Relaxed structures from a DFT study of a 5-layer stack of WS2 in AbA BcB CaC AcA CaC stacking; sites lettered from the bottom, anions in capitals

They can include metastable forms, forms that only their symmetry keeps from distorting, and reference structures, such as a clean host or a free molecule. Many lattices were held, and may come from another functional.

A free-standing sheet (10 S and 5 W atoms), relaxed in r2SCAN+rVV10:
15
Lattice="2.7482 -1.5867 0 2.7482 1.5867 0 0 0 43" pbc="T T F"
S 0 0 7.428
W 1.832 0 8.992
S 0 0 10.557
S 1.832 0 13.684
W 3.664 0 15.248
S 1.832 0 16.814
S 3.664 0 19.93
W 0 0 21.494
S 3.664 0 23.06
S 0 0 26.185
W 3.664 0 27.75
S 0 0 29.315
S 3.664 0 32.449
W 0 0 34.014
S 3.664 0 35.579

A free-standing sheet (10 S and 5 W atoms), relaxed in rev-vdW-DF2:
15
Lattice="2.7455 -1.5851 0 2.7455 1.5851 0 0 0 43" pbc="T T F"
S 0 0 7.5
W 1.83 0 9.078
S 0 0 10.658
S 1.83 0 13.709
W 3.661 0 15.287
S 1.83 0 16.867
S 3.661 0 19.917
W 0 0 21.496
S 3.661 0 23.076
S 0 0 26.131
W 3.661 0 27.711
S 0 0 29.291
S 3.661 0 32.347
W 0 0 33.927
S 3.661 0 35.505

A free-standing sheet (10 S and 5 W atoms), relaxed in optB86b-vdW:
15
Lattice="2.7439 -1.5842 0 2.7439 1.5842 0 0 0 43" pbc="T T F"
S 0 0 7.465
W 1.829 0 9.044
S 0 0 10.624
S 1.829 0 13.69
W 3.659 0 15.269
S 1.829 0 16.85
S 3.659 0 19.914
W 0 0 21.494
S 3.659 0 23.075
S 0 0 26.148
W 3.659 0 27.728
S 0 0 29.309
S 3.659 0 32.384
W 0 0 33.964
S 3.659 0 35.543

A free-standing sheet (10 S and 5 W atoms), relaxed in LDA:
15
Lattice="2.7114 -1.5654 0 2.7114 1.5654 0 0 0 43" pbc="T T F"
S 0 0 7.787
W 1.808 0 9.352
S 0 0 10.918
S 1.808 0 13.854
W 3.615 0 15.419
S 1.808 0 16.986
S 3.615 0 19.926
W 0 0 21.491
S 3.615 0 23.058
S 0 0 26.01
W 3.615 0 27.577
S 0 0 29.144
S 3.615 0 32.093
W 0 0 33.66
S 3.615 0 35.224
